Relaxed structures from a DFT study of these cases:
- pseudomorphic Ta on Rh(111)
- Ta (Im-3m)

They can include metastable forms and reference structures, such as a clean host or a free molecule. Learned potentials proposed many of the starting structures, and made any amorphous part.

Whole layers (Rh8Ta, net moment 0.3 μB), relaxed in r2SCAN+rVV10 with the first 2 atoms held:
9
Lattice="2.6787 0 0 1.3393 2.3198 0 0 0 37.3" pbc="T T F"
Rh 1.339 0.773 2
Rh 2.679 1.547 4.187
Rh 0.002 0.001 6.35
Rh 1.343 0.774 8.549
Rh 2.684 1.548 10.739
Rh 0.007 0.002 12.917
Rh 1.347 0.776 15.093
Rh 2.687 1.549 17.346
Ta 0.008 0.003 19.603

Whole layers (Rh8Ta, net moment 0.3 μB), relaxed in r2SCAN+rVV10 with the first 2 atoms held:
9
Lattice="2.6787 0 0 1.3393 2.3198 0 0 0 37.3" pbc="T T F"
Rh 1.339 0.773 2
Rh 2.679 1.547 4.187
Rh 0 0 6.352
Rh 1.34 0.773 8.552
Rh 2.679 1.546 10.741
Rh 1.34 2.319 12.923
Rh 1.34 0.773 15.103
Rh 2.679 1.546 17.346
Ta 1.34 0.773 19.591

Whole layers (Rh8Ta), relaxed in PBEsol with the first 2 atoms held:
9
Lattice="2.673 0 0 1.3365 2.3149 0 0 0 37.2213" pbc="T T F"
Rh 1.337 0.772 1.996
Rh 2.673 1.543 4.178
Rh 0 0 6.339
Rh 1.336 0.772 8.533
Rh 2.673 1.543 10.716
Rh 0 0 12.895
Rh 1.336 0.772 15.068
Rh 2.673 1.543 17.3
Ta 1.336 0.772 19.543

Whole layers (Rh8Ta), relaxed in rev-vdW-DF2 with the first 2 atoms held:
9
Lattice="2.6953 0 0 1.3476 2.3342 0 0 0 37.5313" pbc="T T F"
Rh 1.348 0.778 2.012
Rh 2.695 1.556 4.213
Rh 0 0 6.392
Rh 1.348 0.778 8.604
Rh 2.695 1.556 10.805
Rh 0 0 13.001
Rh 1.348 0.778 15.193
Rh 2.695 1.556 17.447
Ta 1.348 0.778 19.7

Whole layers (Rh8Ta), relaxed in RPBE with the first 2 atoms held:
9
Lattice="2.725 0 0 1.3625 2.36 0 0 0 37.946" pbc="T T F"
Rh 1.363 0.787 2.035
Rh 2.725 1.573 4.26
Rh 1.364 2.359 6.461
Rh 1.366 0.784 8.698
Rh 2.73 1.57 10.925
Rh 1.369 2.356 13.145
Rh 1.369 0.782 15.361
Rh 2.732 1.569 17.647
Ta 1.369 0.783 19.916

Whole layers (Rh8Ta2, net moment 0.3 μB), relaxed in r2SCAN+rVV10 with the first 2 atoms held:
10
Lattice="2.6787 0 0 1.3393 2.3198 0 0 0 37.3" pbc="T T F"
Rh 1.339 0.773 2
Rh 2.679 1.547 4.187
Rh 2.679 0.001 6.354
Rh 1.339 0.775 8.553
Rh 2.679 1.549 10.741
Rh 2.679 0.003 12.922
Rh 1.34 0.776 15.103
Rh 2.68 1.55 17.348
Ta 1.342 0.777 19.605
Ta 2.681 1.551 22.227

Whole layers (Rh8Ta2, net moment 0.3 μB), relaxed in r2SCAN+rVV10 with the first 2 atoms held:
10
Lattice="2.6787 0 0 1.3393 2.3198 0 0 0 37.3" pbc="T T F"
Rh 1.339 0.773 2
Rh 2.679 1.547 4.187
Rh 0 0 6.353
Rh 1.34 0.774 8.552
Rh 2.68 1.547 10.741
Rh 0.003 0 12.92
Rh 1.344 0.772 15.102
Rh 2.684 1.545 17.343
Ta 1.346 0.772 19.61
Ta 1.346 2.319 22.232

Whole layers (Rh8Ta2, net moment 0.3 μB), relaxed in r2SCAN+rVV10 with the first 2 atoms held:
10
Lattice="2.6787 0 0 1.3393 2.3198 0 0 0 37.3" pbc="T T F"
Rh 1.339 0.773 2
Rh 2.679 1.547 4.187
Rh 4.015 2.319 6.353
Rh 1.335 0.772 8.552
Rh 2.673 1.544 10.74
Rh 4.011 2.317 12.92
Rh 1.33 0.769 15.101
Rh 2.659 1.537 17.348
Ta 1.333 0.771 19.6
Ta 3.301 1.907 22.149

Whole layers (Rh8Ta2), relaxed in PBEsol with the first 2 atoms held:
10
Lattice="2.673 0 0 1.3365 2.3149 0 0 0 37.2213" pbc="T T F"
Rh 1.337 0.772 1.996
Rh 2.673 1.543 4.178
Rh 0 0 6.339
Rh 1.338 0.772 8.532
Rh 2.675 1.544 10.716
Rh 0.003 0.002 12.892
Rh 1.338 0.772 15.069
Rh 2.664 1.538 17.304
Ta 1.346 0.777 19.556
Ta 3.303 1.905 22.104

Whole layers (Rh8Ta2), relaxed in rev-vdW-DF2 with the first 2 atoms held:
10
Lattice="2.6953 0 0 1.3476 2.3342 0 0 0 37.5313" pbc="T T F"
Rh 1.348 0.778 2.012
Rh 2.695 1.556 4.213
Rh 4.042 2.334 6.392
Rh 1.347 0.778 8.603
Rh 2.695 1.556 10.805
Rh 0 0 12.999
Rh 1.345 0.777 15.194
Rh 2.683 1.549 17.453
Ta 1.353 0.782 19.713
Ta 3.328 1.921 22.27

Whole layers (Rh8Ta2), relaxed in RPBE with the first 2 atoms held:
10
Lattice="2.725 0 0 1.3625 2.36 0 0 0 37.946" pbc="T T F"
Rh 1.363 0.787 2.035
Rh 2.725 1.573 4.26
Rh 2.725 0 6.46
Rh 1.363 0.787 8.697
Rh 2.726 1.574 10.923
Rh 0.001 0.001 13.141
Rh 1.362 0.786 15.359
Rh 2.716 1.568 17.65
Ta 1.368 0.79 19.929
Ta 3.371 1.946 22.501

Whole layers (Rh8Ta3, net moment 0.4 μB), relaxed in r2SCAN+rVV10 with the first 2 atoms held:
11
Lattice="2.6787 0 0 1.3393 2.3198 0 0 0 37.3" pbc="T T F"
Rh 1.339 0.773 2
Rh 2.679 1.547 4.187
Rh 0.001 0.001 6.354
Rh 1.341 0.774 8.553
Rh 2.68 1.548 10.742
Rh 0.002 0.002 12.921
Rh 1.341 0.775 15.103
Rh 2.68 1.549 17.348
Ta 1.34 0.776 19.605
Ta 2.677 1.548 22.27
Ta 4.014 2.319 24.9

Whole layers (Rh8Ta3, net moment 0.3 μB), relaxed in r2SCAN+rVV10 with the first 2 atoms held:
11
Lattice="2.6787 0 0 1.3393 2.3198 0 0 0 37.3" pbc="T T F"
Rh 1.339 0.773 2
Rh 2.679 1.547 4.187
Rh 2.678 0 6.353
Rh 1.338 0.772 8.552
Rh 2.677 1.545 10.74
Rh 4.016 2.319 12.92
Rh 1.34 0.771 15.101
Rh 2.682 1.541 17.347
Ta 1.329 0.768 19.602
Ta 2.024 1.913 22.206
Ta 2.691 0.757 24.777

Whole layers (Rh8Ta3, net moment 0.3 μB), relaxed in r2SCAN+rVV10 with the first 2 atoms held:
11
Lattice="2.6787 0 0 1.3393 2.3198 0 0 0 37.3" pbc="T T F"
Rh 1.339 0.773 2
Rh 2.679 1.547 4.187
Rh 2.678 0 6.353
Rh 1.337 0.773 8.551
Rh 2.676 1.546 10.74
Rh 4.015 2.319 12.919
Rh 1.334 0.771 15.1
Rh 2.669 1.544 17.346
Ta 1.339 0.785 19.601
Ta 3.33 1.934 22.205
Ta 1.997 1.931 24.776

Whole layers (Rh8Ta3), relaxed in PBEsol with the first 2 atoms held:
11
Lattice="2.673 0 0 1.3365 2.3149 0 0 0 37.2213" pbc="T T F"
Rh 1.337 0.772 1.996
Rh 2.673 1.543 4.178
Rh 2.673 0.001 6.339
Rh 1.336 0.773 8.532
Rh 2.673 1.545 10.715
Rh 2.673 0.003 12.892
Rh 1.338 0.774 15.068
Rh 2.678 1.543 17.303
Ta 1.329 0.774 19.558
Ta 2.035 1.911 22.163
Ta 2.702 0.762 24.727

Whole layers (Rh8Ta3), relaxed in rev-vdW-DF2 with the first 2 atoms held:
11
Lattice="2.6953 0 0 1.3476 2.3342 0 0 0 37.5313" pbc="T T F"
Rh 1.348 0.778 2.012
Rh 2.695 1.556 4.213
Rh 2.695 0 6.391
Rh 1.347 0.778 8.603
Rh 2.695 1.557 10.805
Rh 2.695 0.001 12.999
Rh 1.35 0.778 15.193
Rh 2.7 1.554 17.451
Ta 1.338 0.778 19.715
Ta 2.042 1.928 22.329
Ta 2.712 0.768 24.903

Whole layers (Rh8Ta3), relaxed in RPBE with the first 2 atoms held:
11
Lattice="2.725 0 0 1.3625 2.36 0 0 0 37.946" pbc="T T F"
Rh 1.363 0.787 2.035
Rh 2.725 1.573 4.26
Rh 2.725 0 6.46
Rh 1.362 0.787 8.697
Rh 2.724 1.574 10.923
Rh 2.724 0.001 13.141
Rh 1.363 0.787 15.359
Rh 2.728 1.572 17.649
Ta 1.35 0.788 19.931
Ta 2.053 1.952 22.568
Ta 2.733 0.775 25.16

Whole layers (Rh8Ta, net moment 0.4 μB), relaxed in r2SCAN+rVV10 with the first 2 atoms held:
9
Lattice="2.6787 0 0 1.3393 2.3198 0 0 0 37.3" pbc="T T F"
Rh 1.339 0.773 2
Rh 2.679 1.547 4.187
Rh 0.002 0.001 6.354
Rh 1.342 0.776 8.554
Rh 2.682 1.55 10.735
Rh 0.004 0.004 12.91
Rh 1.344 0.778 15.167
Ta 2.684 1.551 17.457
Rh 0.005 0.005 19.66

Whole layers (Rh8Ta, net moment 0.4 μB), relaxed in r2SCAN+rVV10 with the first 2 atoms held:
9
Lattice="2.6787 0 0 1.3393 2.3198 0 0 0 37.3" pbc="T T F"
Rh 1.339 0.773 2
Rh 2.679 1.547 4.187
Rh 0 0 6.353
Rh 1.34 0.773 8.553
Rh 2.68 1.546 10.735
Rh 1.341 2.319 12.908
Rh 1.342 0.772 15.171
Ta 2.681 1.545 17.445
Rh 1.342 0.772 19.631

Whole layers (Rh8Ta), relaxed in PBEsol with the first 2 atoms held:
9
Lattice="2.673 0 0 1.3365 2.3149 0 0 0 37.2213" pbc="T T F"
Rh 1.337 0.772 1.996
Rh 2.673 1.543 4.178
Rh 2.673 0 6.341
Rh 1.336 0.772 8.535
Rh 2.673 1.544 10.714
Rh 2.673 0 12.884
Rh 1.336 0.772 15.135
Ta 2.673 1.544 17.414
Rh 1.336 0.772 19.593

Whole layers (Rh8Ta), relaxed in rev-vdW-DF2 with the first 2 atoms held:
9
Lattice="2.6953 0 0 1.3476 2.3342 0 0 0 37.5313" pbc="T T F"
Rh 1.348 0.778 2.012
Rh 2.695 1.556 4.213
Rh 0 0 6.394
Rh 1.348 0.778 8.606
Rh 2.696 1.556 10.802
Rh 0 0 12.991
Rh 1.348 0.778 15.264
Ta 2.696 1.556 17.551
Rh 1.348 0.778 19.742

Whole layers (Rh8Ta), relaxed in RPBE with the first 2 atoms held:
9
Lattice="2.725 0 0 1.3625 2.36 0 0 0 37.946" pbc="T T F"
Rh 1.363 0.787 2.035
Rh 2.725 1.573 4.26
Rh 1.363 2.36 6.462
Rh 1.363 0.786 8.7
Rh 2.726 1.573 10.92
Rh 1.364 2.359 13.132
Rh 1.364 0.786 15.438
Ta 2.727 1.572 17.742
Rh 1.364 0.786 19.95
